Relaxed structures from a DFT study of an O vacancy near the interface of amorphous HfO2 on amorphous SiO2

They can include metastable forms and reference structures, such as a clean host or a free molecule. Learned potentials proposed many of the starting structures, and made any amorphous part.

A reaction's end (H2Hf40O149Si35, charge +2), relaxed in r2SCAN:
226
Lattice="11 0 0 0 11 0 0 0 24.3671" pbc="T T T"
O 7.027 3.682 0.096
Hf 8.045 7.359 0.132
Si 7.996 2.373 0.191
Hf 3.333 10.748 0.228
O 1.202 3.283 0.588
O 0.834 8.698 0.613
Hf 4.344 7.577 0.912
O 7.038 1.254 0.96
O 9.307 2.809 1.099
Hf 10.602 4.622 1.152
O 6.252 8.023 1.247
O 1.655 0.252 1.313
O 9.036 8.698 1.428
Hf 10.837 10.376 1.388
O 8.735 5.812 1.467
Hf 7.264 10.07 1.48
O 4.01 0.885 1.87
O 3.464 9.269 1.882
O 9.031 0.127 2.008
Hf 2.265 2.107 2.038
O 0.65 5.858 2.35
O 4.171 3.359 2.531
O 3.424 6.682 2.494
Hf 5.667 1.939 2.697
O 0.169 1.42 2.943
O 7.375 3.011 2.988
O 0.201 9.117 3.041
O 5.822 10.784 2.951
Hf 9.23 1.877 3.101
Hf 7.903 4.963 3.151
Hf 1.6 7.607 3.215
O 9.815 4.132 3.256
O 7.541 9.162 3.33
Hf 9.317 8.292 3.435
O 1.555 3.467 3.457
Hf 3.734 10.441 3.494
O 5.97 5.506 3.582
Hf 4.008 5.067 3.654
O 2.561 0.992 3.887
O 8.314 6.663 4.295
O 8.165 0.599 4.379
Hf 0.379 4.95 4.384
O 10.908 7.083 4.454
O 2.783 8.715 4.468
O 5.399 1.677 4.661
O 2.185 5.93 4.655
Hf 1.109 1.922 4.909
Hf 6.647 10.142 4.854
O 9.985 2.326 5.188
O 4.647 10.224 5.283
O 3.937 3.88 5.356
O 7.604 4.433 5.432
O 6.119 8.212 5.43
O 9.245 9.086 5.366
O 4.5 6.289 5.559
Hf 6.572 6.252 5.601
O 0.282 0.138 5.677
O 1.322 3.754 5.953
Hf 9.202 0.338 6.078
O 10.179 5.282 6.072
Hf 4.111 8.355 6.088
Hf 4.46 2.185 6.334
Hf 9.854 7.317 6.256
O 2.444 1.541 6.539
Hf 9.02 3.618 6.575
Hf 2.817 5.172 6.566
O 7.229 10.691 6.731
O 8.021 6.8 7.04
O 0.481 8.119 7.136
O 8.372 1.823 7.164
Hf 0.911 10.184 7.278
O 2.83 9.664 7.375
O 3.171 7.01 7.457
O 5.934 2.869 7.643
O 4.713 0.693 7.83
O 9.877 10.406 7.787
O 5.129 8.666 7.933
O 10.791 3.116 7.952
O 3.427 3.621 7.953
O 1.271 5.467 8.014
O 5.796 5.745 8.137
Hf 1.612 2.522 8.15
Hf 6.792 0.987 8.271
O 8.735 4.276 8.52
O 1.014 0.645 8.706
Hf 1.653 7.419 8.749
Hf 7.754 6.053 8.921
Hf 4.191 10.12 8.925
Hf 10.76 4.723 9.239
O 9.782 6.573 9.19
Hf 5.101 3.994 9.284
Hf 4.896 7.271 9.399
H 3.377 1.6 9.478
O 6.227 10.387 9.529
O 0.455 9.022 9.589
O 8.43 1.179 9.656
O 3.164 8.406 9.685
Hf 10.121 10.826 9.756
H 2.772 1.356 9.867
O 3.79 5.703 9.931
O 6.919 7.555 9.89
O 5.863 2.149 10.154
O 1.369 3.521 10.15
O 6.844 4.606 10.223
O 1.031 6.266 10.462
Hf 8.019 2.962 10.584
O 9.085 9.316 10.665
O 9.862 3.748 10.884
Hf 10.43 7.715 10.896
Hf 7.095 9.355 11.018
O 3.962 3.604 11.076
O 3.97 10.734 11.148
O 10.833 0.885 11.191
O 5.094 8.435 11.231
Hf 2.551 5.07 11.478
Hf 4.401 1.749 11.666
Hf 0.318 2.627 11.828
O 8.979 6.697 11.877
O 7.259 10.97 12.124
Si 4.176 9.423 12.15
O 2.413 1.833 12.321
O 7.943 2.467 12.443
O 0.388 7.909 12.559
O 1.053 4.373 12.91
O 2.892 8.864 12.929
O 3.457 5.971 12.97
O 7.261 8.256 12.971
Si 7.129 1.234 13.116
O 5.561 1.718 13.17
Si 8.402 7.095 13.318
O 5.216 9.816 13.361
O 0.334 2.027 13.734
Si 1.829 1.459 13.841
O 7.712 5.902 14.144
Si 0.082 7.61 14.115
Si 6.145 8.726 14.134
O 1.823 10.893 14.059
O 9.64 4.189 14.209
Si 4.303 6.088 14.35
O 5.325 7.369 14.35
O 9.479 7.835 14.281
Si 0.239 4.551 14.389
Si 2.289 9.404 14.362
O 5.048 4.654 14.55
O 7.662 0.887 14.583
O 0.437 6.133 14.604
O 2.828 2.18 14.857
O 1.018 8.616 14.94
Si 8.408 4.784 15.112
O 7.04 9.408 15.289
O 3.425 9.377 15.505
O 7.214 3.825 15.672
O 3.463 6.339 15.724
O 0.704 3.88 15.776
Si 7.747 10.827 15.785
Si 5.6 3.941 15.916
O 4.957 2.481 16.233
O 9.279 10.818 16.32
Si 3.409 2.032 16.367
O 9.139 5.45 16.384
O 0.33 1.447 16.84
O 3.101 0.55 16.896
Si 3.388 9.978 17.014
O 6.889 0.306 17.054
Si 0.9 2.97 17.1
O 5.074 4.856 17.163
Si 4.201 6.234 17.18
O 2.507 2.971 17.332
O 5.311 7.384 17.431
Si 10.067 0.641 17.49
O 4.81 9.879 17.68
O 2.401 9.095 17.934
Si 8.932 5.717 17.962
O 7.611 6.555 18.176
Si 6.205 10.401 18.19
O 9.184 1.79 18.252
O 3.094 6.497 18.331
O 0.163 3.497 18.448
O 10.193 6.546 18.515
O 7.039 9.054 18.537
Si 6.45 7.543 18.575
O 8.706 4.33 18.75
O 10.468 10.591 18.658
Si 2.605 7.9 19.024
Si 9.699 3.108 19.06
O 5.997 0.285 19.503
O 1.214 7.637 19.735
Si 10.68 7.232 19.885
O 5.912 7.137 20.055
Si 9.917 10.196 20.134
O 3.65 8.388 20.182
O 9.861 8.587 20.248
O 8.445 10.786 20.427
Si 7.041 0.53 20.689
O 9.692 2.889 20.683
O 7.22 2.117 20.821
O 10.508 6.162 21.104
Si 4.728 7.566 21.074
O 10.917 10.861 21.229
Si 8.38 2.873 21.643
O 3.948 6.291 21.704
O 7.834 4.34 22.041
O 6.364 10.979 22.042
O 5.412 8.502 22.239
O 0.993 1.866 22.628
O 1.043 7.516 22.642
Si 0.434 0.327 22.668
O 5.206 4.223 22.669
Si 10.682 6.576 22.659
O 2.594 4.118 22.782
Si 3.883 5.147 22.864
Si 6.147 9.73 23.002
O 1.744 10.285 23.01
O 8.565 2.057 23.06
Si 6.688 4.627 23.162
O 9.433 7.438 23.152
Si 1.968 2.819 23.521
O 6.759 6.157 23.599
Si 1.609 8.669 23.579
O 10.803 5.341 23.718
O 7.513 9.332 23.796
O 10.455 0.026 23.893
O 3.209 8.607 23.869
O 3.084 1.82 24.165
O 3.928 5.909 24.288
O 5.286 10.271 24.295

A reaction's end (H2Hf40O149Si35, charge +2), relaxed in r2SCAN:
226
Lattice="11 0 0 0 11 0 0 0 24.3671" pbc="T T T"
O 7.033 3.694 0.093
Hf 8.047 7.369 0.131
Si 8.001 2.383 0.183
Hf 3.308 10.764 0.226
O 1.198 3.286 0.567
O 0.814 8.714 0.579
O 7.03 1.266 0.944
Hf 4.351 7.619 0.888
O 9.313 2.812 1.089
Hf 10.614 4.634 1.14
O 6.261 8.031 1.249
O 1.629 0.271 1.301
Hf 10.817 10.376 1.346
O 9.043 8.72 1.42
O 8.732 5.832 1.471
Hf 7.258 10.076 1.481
O 3.992 0.902 1.868
O 3.425 9.287 1.897
O 9.029 0.144 2
Hf 2.239 2.122 2.042
O 0.659 5.905 2.297
O 4.195 3.402 2.5
O 3.448 6.723 2.468
Hf 5.671 1.97 2.63
O 5.821 10.793 2.939
O 0.186 1.47 2.956
O 7.383 3.034 2.971
O 0.211 9.156 3.02
Hf 9.242 1.893 3.092
O 9.822 4.148 3.242
Hf 7.912 4.986 3.157
Hf 1.634 7.658 3.194
O 7.541 9.16 3.327
O 1.569 3.514 3.396
Hf 9.34 8.319 3.426
Hf 3.735 10.479 3.505
Hf 4.012 5.112 3.625
O 5.984 5.536 3.599
O 2.578 1.046 3.924
Hf 0.399 5.012 4.321
O 8.339 6.683 4.321
O 8.168 0.609 4.379
O 10.92 7.125 4.422
O 2.782 8.761 4.485
O 5.409 1.705 4.593
O 2.209 5.996 4.603
Hf 6.658 10.148 4.846
Hf 1.113 1.991 4.946
O 9.983 2.32 5.178
O 3.912 3.904 5.311
O 4.659 10.254 5.293
O 7.605 4.431 5.442
O 9.26 9.117 5.355
O 6.124 8.225 5.46
O 4.501 6.3 5.57
Hf 6.563 6.258 5.624
O 0.303 0.175 5.689
O 1.288 3.871 5.819
O 10.176 5.295 6.026
Hf 9.218 0.356 6.07
Hf 4.11 8.369 6.11
Hf 4.461 2.241 6.219
Hf 9.829 7.305 6.22
Hf 9.052 3.63 6.532
O 2.452 1.636 6.584
Hf 2.766 5.159 6.563
O 7.229 10.703 6.732
O 8.032 6.793 7.055
O 0.457 8.078 7.129
O 8.409 1.834 7.178
Hf 0.873 10.114 7.237
O 3.144 7.009 7.447
O 2.81 9.666 7.394
O 5.905 2.811 7.581
O 4.701 0.659 7.774
O 9.872 10.405 7.79
O 3.427 3.65 7.943
O 0 3.014 7.99
O 1.249 5.474 8.005
O 5.081 8.693 7.968
O 5.821 5.728 8.113
Hf 6.852 0.976 8.283
Hf 1.766 2.308 8.42
H 4.314 1.257 8.468
O 8.826 4.243 8.468
O 1.075 0.449 8.762
Hf 1.624 7.371 8.758
Hf 7.805 6.01 8.931
Hf 4.044 10.058 9.042
Hf 10.814 4.631 9.238
O 9.809 6.501 9.223
Hf 5.107 3.978 9.253
Hf 4.927 7.237 9.372
H 3.356 1.392 9.562
O 0.43 8.941 9.609
O 6.13 10.403 9.572
O 8.43 1.115 9.662
O 3.148 8.351 9.707
Hf 10.155 10.744 9.771
O 3.812 5.692 9.937
O 6.938 7.53 9.858
O 5.906 2.139 10.066
O 1.394 3.5 10.242
O 6.887 4.569 10.177
O 1.054 6.219 10.482
Hf 8.009 2.901 10.608
O 9.074 9.253 10.666
O 9.849 3.701 10.89
Hf 10.415 7.641 10.919
O 3.991 3.589 11.036
Hf 7.076 9.332 11.009
O 10.808 0.904 11.155
O 5.099 8.372 11.232
O 3.859 10.601 11.2
Hf 4.27 1.672 11.496
Hf 2.574 5.032 11.485
Hf 0.291 2.609 11.902
O 8.967 6.628 11.898
O 7.308 10.906 12.143
Si 4.164 9.316 12.19
O 2.383 1.858 12.32
O 7.858 2.438 12.463
O 0.376 7.876 12.577
O 5.453 1.585 12.999
O 1.046 4.349 12.96
O 3.484 5.901 12.99
O 7.254 8.209 12.973
O 2.917 8.702 12.99
Si 7.031 1.181 13.088
Si 8.391 7.05 13.331
O 5.215 9.753 13.369
Si 1.862 1.421 13.845
O 0.337 1.911 13.768
O 1.992 10.852 13.988
Si 0.066 7.612 14.136
Si 6.152 8.677 14.147
O 9.656 4.17 14.237
O 7.707 5.859 14.166
O 9.46 7.805 14.293
Si 0.249 4.569 14.429
Si 4.319 6.036 14.372
O 5.339 7.319 14.378
Si 2.316 9.345 14.38
O 7.494 0.891 14.593
O 5.072 4.611 14.585
O 0.447 6.147 14.652
O 2.823 2.179 14.869
O 0.976 8.66 14.942
Si 8.412 4.754 15.138
O 7.033 9.38 15.299
O 3.423 9.293 15.548
O 7.23 3.796 15.724
O 3.467 6.289 15.74
O 0.715 3.871 15.8
Si 7.684 10.83 15.781
Si 5.613 3.908 15.957
O 4.961 2.449 16.257
O 9.231 10.869 16.275
Si 3.41 2.003 16.372
O 9.151 5.44 16.396
O 0.316 1.433 16.846
O 3.095 0.51 16.866
Si 3.372 9.942 17.035
O 6.848 0.281 17.074
Si 0.904 2.946 17.114
O 5.077 4.826 17.199
Si 4.203 6.206 17.198
O 2.509 2.927 17.353
O 5.314 7.36 17.437
Si 10.027 0.649 17.469
O 4.776 9.85 17.739
Si 8.941 5.72 17.97
O 2.367 9.082 17.957
O 9.162 1.804 18.244
O 7.618 6.554 18.182
Si 6.179 10.381 18.219
O 3.095 6.487 18.344
O 0.168 3.478 18.462
O 10.201 6.559 18.51
Si 6.448 7.529 18.584
O 7.028 9.043 18.557
O 10.399 10.578 18.627
O 8.718 4.34 18.77
Si 2.599 7.887 19.04
Si 9.698 3.106 19.063
O 5.976 0.273 19.528
O 1.216 7.617 19.764
Si 10.675 7.234 19.888
O 5.912 7.123 20.064
Si 9.893 10.2 20.122
O 3.651 8.388 20.186
O 9.861 8.592 20.252
O 8.423 10.779 20.452
Si 7.022 0.532 20.708
O 9.686 2.877 20.684
O 7.207 2.12 20.821
O 10.483 6.163 21.101
Si 4.729 7.566 21.078
O 10.912 10.884 21.189
Si 8.372 2.874 21.637
O 3.943 6.296 21.705
O 7.83 4.344 22.034
O 6.341 10.999 22.067
O 5.411 8.505 22.245
Si 0.426 0.343 22.633
O 0.992 1.88 22.602
O 1.042 7.513 22.626
O 5.205 4.233 22.678
Si 10.674 6.584 22.651
O 2.596 4.132 22.784
Si 3.883 5.159 22.869
Si 6.135 9.736 23.013
O 1.73 10.298 22.982
O 8.559 2.061 23.054
Si 6.691 4.637 23.158
O 9.438 7.458 23.155
Si 1.967 2.823 23.505
O 6.769 6.169 23.589
Si 1.597 8.683 23.55
O 10.789 5.343 23.703
O 7.508 9.346 23.797
O 10.443 0.043 23.856
O 3.193 8.633 23.857
O 3.082 1.817 24.139
O 3.938 5.938 24.285
O 5.267 10.249 24.316

A reaction's end (H2Hf40O149Si35, charge +2), relaxed in r2SCAN:
226
Lattice="11 0 0 0 11 0 0 0 24.3671" pbc="T T T"
O 7.052 3.662 0.141
Si 8.025 2.353 0.228
Hf 8.037 7.364 0.181
Hf 3.358 10.771 0.218
O 1.236 3.286 0.575
O 0.947 8.694 0.819
Hf 4.37 7.593 0.857
O 7.041 1.244 0.97
O 9.338 2.752 1.145
Hf 10.596 4.575 1.147
O 6.264 8.066 1.27
O 1.701 0.322 1.369
O 8.728 5.781 1.465
O 9.002 8.672 1.501
Hf 7.247 10.069 1.517
Hf 10.872 10.49 1.549
O 3.565 9.327 1.823
O 4.047 0.926 1.857
Hf 2.351 2.182 2.044
O 8.986 0.113 2.081
O 0.642 5.845 2.288
O 3.413 6.726 2.414
O 4.16 3.402 2.52
Hf 5.682 1.959 2.679
O 7.368 3.036 2.995
O 5.835 10.826 2.967
O 0.075 1.195 3.095
Hf 1.542 7.63 3.101
O 0.162 9.182 3.131
Hf 9.201 1.856 3.191
Hf 7.904 4.99 3.159
O 9.779 4.112 3.272
O 1.406 3.394 3.37
O 7.508 9.197 3.421
Hf 9.293 8.367 3.508
Hf 3.716 10.474 3.463
Hf 4.021 5.162 3.61
O 5.98 5.573 3.565
O 2.584 1.067 3.921
Hf 0.376 4.932 4.323
O 8.314 6.693 4.33
O 2.774 8.731 4.348
O 10.876 7.069 4.393
O 8.179 0.601 4.499
O 5.452 1.698 4.649
O 2.169 5.958 4.552
Hf 6.615 10.195 4.925
Hf 1.083 1.88 5.008
O 9.962 2.318 5.243
O 3.922 3.921 5.286
O 4.604 10.257 5.25
O 7.551 4.446 5.432
O 4.446 6.337 5.471
O 6.084 8.248 5.485
O 9.304 9.112 5.5
Hf 6.516 6.292 5.614
O 1.302 3.815 5.803
O 0.278 0.168 6.022
Hf 4.027 8.407 6.038
O 10.172 5.22 6.056
Hf 9.193 0.34 6.221
Hf 9.857 7.235 6.213
Hf 4.468 2.243 6.265
Hf 8.948 3.626 6.536
Hf 2.762 5.175 6.477
O 2.469 1.66 6.598
O 7.253 10.665 6.822
O 8.027 6.8 7.007
O 0.479 7.975 7.129
O 8.294 1.859 7.179
O 2.688 9.663 7.234
O 3.208 6.993 7.44
O 5.886 2.941 7.586
Hf 0.729 9.947 7.565
O 4.738 0.687 7.673
O 3.425 3.725 7.912
O 5.003 8.852 7.881
O 1.273 5.415 7.975
O 5.801 5.802 8.009
O 0.058 2.909 8.094
O 9.863 10.668 8.196
Hf 6.68 1.064 8.279
Hf 1.926 2.386 8.404
O 8.765 4.24 8.517
Hf 1.701 7.277 8.797
Hf 3.904 10.279 8.846
Hf 7.788 6.11 8.878
O 1.753 0.293 8.96
Hf 5.063 4.077 9.23
Hf 10.828 4.61 9.2
O 9.801 6.49 9.163
Hf 4.853 7.353 9.209
O 0.49 8.836 9.501
H 3.491 1.721 9.608
O 3.131 8.459 9.626
O 8.286 1.46 9.655
O 6.889 7.661 9.714
O 6.134 10.509 9.662
H 1.314 0.29 9.852
O 3.713 5.788 9.867
O 5.918 2.331 10.069
Hf 9.48 10.97 10.134
O 6.786 4.811 10.193
O 1.461 3.536 10.252
O 1.02 6.183 10.475
Hf 7.959 3.204 10.579
O 8.955 9.071 10.598
Hf 10.434 7.65 10.848
O 0.03 0.848 10.858
O 9.91 3.719 10.874
Hf 6.93 9.258 11.025
O 4.056 3.709 11.124
O 3.84 10.647 11.113
O 5.031 8.273 11.157
Hf 4.328 1.738 11.431
Hf 2.583 5.066 11.475
Hf 0.343 2.597 11.814
O 9.079 6.524 11.898
O 7.87 10.948 11.864
Si 4.169 9.341 12.046
O 2.431 1.852 12.294
O 7.998 2.504 12.392
O 0.414 7.973 12.506
O 5.697 1.37 12.75
Si 7.3 1.126 12.879
O 1.034 4.28 12.925
O 7.334 8.128 12.904
O 3.417 5.954 13.012
O 3.032 8.769 13.007
O 5.466 9.737 13.042
Si 8.486 7.001 13.303
O 0.317 1.825 13.643
Si 1.867 1.417 13.799
Si 6.222 8.646 14.03
O 2.013 10.859 14.008
Si 0.139 7.631 14.058
O 9.648 4.173 14.23
O 7.739 5.883 14.187
O 9.531 7.809 14.25
O 5.315 7.371 14.295
O 7.705 0.762 14.391
Si 0.242 4.564 14.382
Si 4.3 6.083 14.355
Si 2.396 9.367 14.392
O 0.489 6.142 14.534
O 5.069 4.665 14.564
O 2.775 2.208 14.848
O 1.077 8.617 14.915
Si 8.421 4.756 15.151
O 7.07 9.348 15.197
O 3.511 9.352 15.558
O 7.217 3.804 15.705
O 3.488 6.356 15.74
Si 7.717 10.802 15.678
O 0.696 3.873 15.76
Si 5.602 3.953 15.938
O 4.912 2.511 16.23
Si 3.369 2.042 16.354
O 9.165 5.418 16.417
O 9.195 10.835 16.353
O 6.725 0.3 16.838
O 3.084 0.542 16.849
O 0.259 1.457 16.83
Si 0.855 2.969 17.094
Si 3.388 9.982 17.059
O 5.107 4.888 17.182
Si 4.239 6.272 17.19
O 2.46 2.949 17.341
O 5.344 7.438 17.394
Si 10.007 0.66 17.509
O 2.376 9.093 17.948
O 4.742 9.929 17.865
Si 8.941 5.737 17.985
Si 6.201 10.477 18.119
O 7.653 6.637 18.151
O 9.119 1.812 18.267
O 0.109 3.508 18.431
O 3.146 6.529 18.352
O 7.071 9.144 18.443
O 10.22 6.535 18.543
Si 6.485 7.629 18.535
O 10.46 10.64 18.686
O 8.666 4.365 18.788
Si 9.654 3.129 19.073
Si 2.62 7.915 19.055
O 6.135 0.448 19.377
O 1.237 7.623 19.772
Si 10.698 7.236 19.909
O 5.951 7.245 20.02
O 3.652 8.405 20.221
O 9.877 8.598 20.24
Si 9.934 10.21 20.166
O 8.471 10.81 20.461
Si 7.067 0.561 20.668
O 9.681 2.908 20.694
O 7.217 2.137 20.908
O 10.523 6.18 21.134
Si 4.758 7.571 21.072
O 10.911 10.834 21.303
O 4.014 6.247 21.645
Si 8.396 2.894 21.694
O 6.316 10.902 21.927
O 7.855 4.361 22.108
O 5.432 8.444 22.292
O 0.974 1.845 22.664
O 2.604 4.104 22.74
O 5.224 4.199 22.71
Si 10.651 6.567 22.698
Si 0.404 0.311 22.753
Si 3.897 5.133 22.837
O 0.988 7.532 22.774
Si 6.166 9.722 22.985
O 8.61 2.064 23.097
O 1.704 10.272 23.113
Si 6.694 4.62 23.224
O 9.391 7.422 23.169
Si 1.983 2.813 23.506
O 10.761 5.299 23.713
O 6.725 6.144 23.692
Si 1.599 8.664 23.706
O 7.524 9.353 23.805
O 3.215 8.611 23.853
O 10.453 0.012 24.002
O 3.12 1.83 24.13
O 3.903 5.923 24.242
O 5.293 10.31 24.242

A reaction's end (H2Hf40O149Si35, charge +2), relaxed in r2SCAN:
226
Lattice="11 0 0 0 11 0 0 0 24.3671" pbc="T T T"
O 7.021 3.689 0.087
Hf 8.028 7.366 0.127
Si 7.985 2.377 0.185
Hf 3.322 10.754 0.231
O 1.184 3.293 0.592
O 0.822 8.707 0.624
Hf 4.325 7.579 0.918
O 7.026 1.262 0.957
O 9.292 2.816 1.099
Hf 10.581 4.631 1.155
O 6.231 8.027 1.238
O 1.642 0.262 1.311
O 9.017 8.708 1.425
Hf 10.823 10.389 1.4
O 8.716 5.826 1.477
Hf 7.249 10.079 1.477
O 3.997 0.894 1.871
O 3.458 9.28 1.883
O 9.01 0.133 2.013
Hf 2.252 2.114 2.034
O 0.635 5.854 2.36
O 4.148 3.368 2.531
O 3.399 6.691 2.501
Hf 5.648 1.948 2.7
O 0.143 1.419 2.936
O 7.354 3.021 2.989
O 0.179 9.121 3.047
O 5.804 10.793 2.955
Hf 9.206 1.887 3.102
Hf 7.882 4.973 3.161
Hf 1.576 7.612 3.228
O 9.795 4.138 3.257
O 7.514 9.163 3.324
Hf 9.291 8.293 3.43
O 1.533 3.462 3.473
Hf 3.72 10.447 3.497
O 5.949 5.516 3.586
Hf 3.991 5.074 3.655
O 2.533 0.985 3.87
O 8.29 6.671 4.304
O 8.139 0.609 4.38
Hf 0.356 4.947 4.393
O 10.883 7.082 4.448
O 2.765 8.725 4.478
O 5.366 1.689 4.658
O 2.161 5.925 4.666
Hf 1.087 1.909 4.898
Hf 6.626 10.148 4.853
O 9.965 2.341 5.195
O 4.625 10.245 5.299
O 3.938 3.896 5.36
O 7.581 4.445 5.44
O 6.1 8.225 5.442
O 9.209 9.089 5.355
O 0.243 0.125 5.643
O 4.476 6.314 5.556
Hf 6.55 6.258 5.616
O 1.321 3.732 5.987
Hf 9.171 0.347 6.079
O 10.158 5.288 6.069
Hf 4.101 8.38 6.109
Hf 4.438 2.193 6.342
Hf 9.833 7.326 6.252
O 2.44 1.536 6.508
Hf 8.995 3.629 6.598
Hf 2.822 5.199 6.566
O 7.177 10.73 6.729
O 8.005 6.812 7.042
O 0.477 8.111 7.107
O 8.372 1.826 7.188
Hf 0.863 10.181 7.25
O 2.783 9.669 7.427
O 3.184 7.023 7.474
O 5.929 2.873 7.646
O 9.819 10.344 7.758
O 4.644 0.748 7.918
O 10.742 3.206 7.932
O 3.425 3.637 7.935
O 5.106 8.694 7.947
O 1.274 5.486 8.01
Hf 1.571 2.604 8.061
O 5.795 5.76 8.126
Hf 6.766 1.006 8.291
O 0.835 0.763 8.56
O 8.696 4.289 8.552
Hf 1.659 7.451 8.737
Hf 7.742 6.075 8.924
Hf 4.169 10.145 8.973
O 9.778 6.602 9.175
Hf 5.087 3.997 9.286
Hf 10.749 4.757 9.25
Hf 4.897 7.289 9.409
O 0.457 9.057 9.547
O 6.233 10.396 9.531
H 2.139 0.081 9.661
O 8.42 1.212 9.663
O 3.172 8.399 9.727
Hf 10.062 10.875 9.711
O 3.81 5.703 9.928
O 6.918 7.581 9.887
O 1.38 3.515 10.098
O 5.886 2.176 10.178
O 6.816 4.64 10.244
H 2.451 10.802 10.29
O 1.035 6.288 10.451
Hf 8.008 3.005 10.596
O 9.082 9.341 10.65
O 9.885 3.73 10.879
Hf 10.441 7.76 10.875
Hf 7.096 9.369 11.025
O 3.926 3.586 11.053
O 10.895 0.836 11.156
O 5.118 8.422 11.28
O 4.153 10.759 11.251
Hf 2.559 5.092 11.469
Hf 4.441 1.768 11.707
Hf 0.365 2.594 11.766
O 9.009 6.697 11.845
O 7.264 10.983 12.13
Si 4.255 9.428 12.228
O 2.442 1.773 12.329
O 7.963 2.473 12.449
O 0.403 7.939 12.541
O 1.083 4.348 12.861
O 2.918 8.921 12.944
O 3.479 5.984 12.963
O 7.301 8.245 12.977
Si 7.158 1.24 13.134
O 5.596 1.748 13.214
Si 8.435 7.072 13.295
O 5.279 9.796 13.448
O 0.347 2.066 13.702
Si 1.819 1.436 13.841
O 7.735 5.873 14.105
Si 0.111 7.577 14.089
O 1.701 10.876 14.088
O 9.652 4.162 14.2
Si 6.214 8.69 14.175
Si 0.257 4.502 14.348
Si 4.323 6.083 14.349
O 9.51 7.793 14.272
O 5.375 7.342 14.376
Si 2.269 9.417 14.373
O 5.046 4.637 14.541
O 0.465 6.089 14.534
O 7.702 0.86 14.589
O 2.837 2.118 14.866
O 1.05 8.55 14.947
Si 8.424 4.771 15.096
O 7.125 9.364 15.322
O 3.411 9.433 15.503
O 7.224 3.819 15.659
O 3.479 6.342 15.718
O 0.723 3.871 15.755
Si 7.806 10.803 15.794
Si 5.611 3.929 15.907
O 4.972 2.47 16.228
O 9.341 10.81 16.316
Si 3.423 2.025 16.38
O 9.144 5.455 16.367
O 0.368 1.451 16.843
O 3.117 0.567 16.971
Si 3.404 9.991 17.025
O 6.954 0.282 17.067
Si 0.922 2.981 17.092
O 5.085 4.848 17.151
Si 4.207 6.223 17.179
O 2.53 2.999 17.317
Si 10.109 0.64 17.493
O 5.313 7.371 17.454
O 4.854 9.87 17.622
Si 8.941 5.714 17.948
O 2.43 9.091 17.939
O 9.215 1.787 18.245
O 7.617 6.543 18.176
Si 6.23 10.385 18.184
O 3.091 6.48 18.323
O 0.18 3.507 18.439
O 10.2 6.543 18.508
Si 6.456 7.524 18.594
O 7.043 9.035 18.565
O 8.718 4.322 18.728
O 10.503 10.595 18.666
Si 2.615 7.887 19.02
Si 9.717 3.11 19.051
O 5.995 0.278 19.488
O 1.222 7.633 19.731
Si 10.686 7.23 19.879
O 5.923 7.11 20.074
Si 9.925 10.197 20.132
O 3.666 8.375 20.171
O 9.869 8.588 20.241
O 8.448 10.786 20.403
Si 7.043 0.526 20.673
O 9.694 2.897 20.676
O 7.225 2.113 20.805
O 10.507 6.166 21.102
Si 4.733 7.557 21.08
O 10.906 10.863 21.241
Si 8.378 2.874 21.631
O 3.938 6.294 21.714
O 7.822 4.339 22.027
O 6.369 10.977 22.027
O 5.405 8.505 22.241
O 0.977 1.873 22.635
O 1.027 7.526 22.648
Si 0.421 0.333 22.679
O 5.194 4.223 22.667
Si 10.668 6.585 22.658
O 2.58 4.125 22.786
Si 3.873 5.147 22.87
Si 6.138 9.738 22.997
O 1.732 10.292 23.019
O 8.558 2.063 23.054
O 9.415 7.445 23.145
Si 6.68 4.629 23.15
Si 1.951 2.828 23.526
O 6.753 6.16 23.586
Si 1.595 8.676 23.588
O 10.784 5.352 23.722
O 7.5 9.34 23.797
O 10.44 0.032 23.903
O 3.196 8.61 23.873
O 3.068 1.832 24.172
O 3.921 5.906 24.297
O 5.274 10.29 24.281
